Relaxed structures from a DFT study of these cases:
- interstitial Al in RhAl (Pm-3m)
- Al on Rh's site in RhAl (Pm-3m)
- Rh on Al's site in RhAl (Pm-3m)
- Al vacancy in RhAl (Pm-3m)
- Rh vacancy in RhAl (Pm-3m)
- interstitial Rh in RhAl (Pm-3m)

They can include metastable forms and reference structures, such as a clean host or a free molecule. Learned potentials proposed many of the starting structures, and made any amorphous part.

A periodic cell (Al55Rh53), relaxed in r2SCAN:
108
Lattice="8.9356 8.9356 0 8.9356 0 8.9356 8.9356 -8.9356 0" pbc="T T T"
Rh 5.95 -5.951 -0.001
Rh 8.936 -6.011 0
Rh 2.987 -2.988 0
Rh 5.961 -2.977 -0.001
Rh 8.936 -2.98 0
Rh 11.912 -2.977 -0.001
Al 0 0 0.001
Rh 2.925 -0.001 0
Rh 5.957 -0.001 -0.001
Rh 8.936 -0.001 -0.001
Rh 11.915 -0.001 -0.001
Rh 14.947 -0.001 -0.001
Rh 2.987 2.985 -0.001
Rh 5.961 2.974 -0.001
Rh 8.936 2.977 -0.001
Rh 11.912 2.974 -0.001
Rh 5.949 5.948 -0.001
Rh 8.936 6.009 0
Al 10.465 -7.408 1.528
Al 7.453 -4.469 1.483
Al 10.419 -4.469 1.483
Al 13.404 -4.469 1.488
Al 4.468 -1.484 1.483
Al 7.45 -1.487 1.486
Al 10.422 -1.487 1.486
Al 13.404 -1.485 1.483
Al 16.343 -1.53 1.528
Al 4.468 1.482 1.483
Al 7.45 1.485 1.486
Al 10.422 1.485 1.486
Al 13.404 1.482 1.483
Al 16.343 1.528 1.528
Al 7.453 4.467 1.483
Al 10.419 4.467 1.483
Al 13.404 4.467 1.488
Al 10.465 7.406 1.528
Rh 17.872 -0.001 2.923
Rh 8.936 -5.95 2.986
Rh 11.924 -5.949 2.987
Rh 5.959 -2.978 2.976
Rh 8.936 -2.977 2.975
Rh 11.913 -2.978 2.976
Rh 14.884 -2.989 2.987
Rh 2.986 -0.001 2.986
Rh 5.961 -0.001 2.975
Rh 8.936 -0.001 2.978
Rh 11.912 -0.001 2.975
Rh 14.886 -0.001 2.986
Rh 5.959 2.975 2.976
Rh 8.936 2.974 2.975
Rh 11.913 2.976 2.976
Rh 14.884 2.987 2.987
Rh 8.936 5.948 2.986
Rh 11.924 5.947 2.987
Al 13.404 -7.449 4.467
Al 10.424 -4.469 4.467
Al 13.404 -4.469 4.468
Al 16.384 -4.469 4.467
Al 7.453 -1.484 4.467
Al 10.419 -1.484 4.467
Al 13.404 -1.489 4.468
Al 16.389 -1.484 4.467
Al 19.355 -1.484 4.467
Al 7.453 1.482 4.467
Al 10.419 1.482 4.467
Al 13.404 1.487 4.467
Al 16.389 1.482 4.467
Al 19.355 1.482 4.467
Al 10.424 4.467 4.467
Al 13.404 4.467 4.468
Al 16.384 4.467 4.468
Al 13.404 7.447 4.467
Rh 14.884 -5.949 5.947
Rh 8.936 -2.987 5.949
Rh 11.924 -2.989 5.947
Rh 5.95 -0.001 5.949
Rh 11.922 -0.001 5.949
Rh 8.936 2.985 5.949
Rh 11.924 2.986 5.947
Rh 14.884 5.947 5.947
Rh 14.895 -2.978 5.958
Rh 17.872 -2.977 5.96
Rh 20.848 -2.978 5.958
Rh 8.936 -0.001 6.009
Rh 14.896 -0.001 5.96
Rh 17.872 -0.001 5.956
Rh 20.847 -0.001 5.96
Rh 14.895 2.976 5.958
Rh 17.872 2.974 5.96
Rh 20.849 2.976 5.958
Al 16.344 -7.408 7.407
Al 13.404 -4.469 7.447
Al 10.464 -1.529 7.407
Al 16.386 -1.487 7.449
Al 19.358 -1.487 7.449
Al 10.464 1.527 7.407
Al 16.386 1.485 7.449
Al 19.358 1.485 7.449
Al 13.404 4.467 7.447
Al 16.344 7.406 7.407
Al 16.389 -4.469 7.452
Al 19.355 -4.469 7.452
Al 13.404 -1.484 7.452
Al 22.34 -1.484 7.452
Al 13.404 1.482 7.452
Al 22.339 1.482 7.452
Al 16.389 4.467 7.452
Al 19.355 4.467 7.452

A periodic cell (Al53Rh55), relaxed in r2SCAN:
108
Lattice="8.9356 8.9356 0 8.9356 0 8.9356 8.9356 -8.9356 0" pbc="T T T"
Rh 5.957 -2.978 0.001
Rh 8.938 -2.966 0.002
Rh 11.912 -2.966 0.002
Rh 5.969 0.002 0.002
Rh 8.939 0.004 0.003
Rh 11.91 0.004 0.003
Rh 14.88 0.002 0.002
Rh 5.969 2.977 0.002
Rh 8.939 2.975 0.003
Rh 11.91 2.975 0.003
Rh 14.88 2.977 0.002
Rh 8.938 5.945 0.002
Rh 11.912 5.945 0.002
Rh 5.957 5.957 0.001
Rh 10.425 -7.446 1.489
Al 7.444 -4.466 1.489
Al 10.425 -4.532 1.489
Al 13.405 -4.466 1.489
Al 4.469 -1.491 1.489
Al 7.449 -1.487 1.489
Al 10.425 -1.492 1.489
Al 13.401 -1.487 1.489
Al 16.38 -1.491 1.489
Al 4.403 1.489 1.489
Al 7.443 1.49 1.489
Al 10.425 1.49 1.489
Al 13.406 1.49 1.489
Al 16.446 1.489 1.489
Al 7.448 4.466 1.489
Al 10.425 4.471 1.489
Al 13.401 4.466 1.489
Al 10.425 7.511 1.489
Rh 11.956 -5.915 3.02
Rh 5.957 -2.978 2.977
Rh 8.938 -2.966 2.976
Rh 11.912 -2.966 2.976
Rh 14.892 -2.978 2.977
Rh 5.969 0.002 2.976
Rh 8.939 0.004 2.974
Rh 11.91 0.004 2.974
Rh 14.88 0.002 2.976
Rh 17.829 -0.042 3.02
Rh 5.969 2.977 2.976
Rh 8.939 2.975 2.974
Rh 11.91 2.975 2.974
Rh 14.88 2.976 2.976
Rh 17.829 3.021 3.02
Rh 8.938 5.945 2.976
Rh 11.912 5.945 2.976
Rh 11.956 8.894 3.02
Al 19.36 1.49 4.403
Al 13.405 -7.446 4.469
Al 10.425 -4.466 4.469
Al 13.409 -4.462 4.473
Al 16.386 -4.471 4.463
Al 7.45 -1.485 4.463
Al 10.425 -1.487 4.465
Al 13.4 -1.485 4.464
Al 16.376 -1.495 4.473
Al 19.36 -1.491 4.469
Al 7.449 1.489 4.465
Al 10.425 1.49 4.471
Al 13.401 1.49 4.465
Al 16.38 1.489 4.469
Al 10.425 4.466 4.465
Al 13.4 4.464 4.463
Al 16.376 4.474 4.473
Al 13.409 7.441 4.473
Rh 8.938 0.002 5.944
Rh 11.912 0.002 5.944
Rh 8.938 2.976 5.944
Rh 11.912 2.976 5.944
Rh 14.893 -5.958 5.957
Rh 8.937 -2.978 5.957
Rh 11.913 -2.978 5.957
Rh 14.893 -2.978 5.957
Rh 17.872 -2.978 5.957
Rh 5.957 0.002 5.957
Rh 14.893 0.002 5.957
Rh 17.873 0.002 5.969
Rh 20.847 0.002 5.969
Rh 14.893 2.977 5.957
Rh 17.873 2.977 5.969
Rh 20.847 2.977 5.969
Rh 11.913 5.957 5.957
Rh 14.893 5.957 5.957
Al 16.38 -7.446 7.444
Al 13.4 -4.471 7.45
Al 16.376 -4.462 7.44
Al 19.36 -4.466 7.444
Al 10.425 -1.491 7.444
Al 13.409 -1.495 7.44
Al 16.386 -1.485 7.45
Al 19.36 -1.487 7.448
Al 22.335 -1.485 7.45
Al 13.405 1.49 7.444
Al 16.384 1.489 7.448
Al 19.36 1.49 7.442
Al 22.337 1.49 7.448
Al 13.409 4.474 7.44
Al 16.386 4.464 7.45
Al 19.36 4.466 7.448
Al 16.376 7.441 7.44
Al 10.425 1.49 7.51
Rh 17.829 -5.915 8.893
Rh 11.956 -0.042 8.893
Rh 11.956 3.021 8.893
Rh 17.829 8.894 8.893
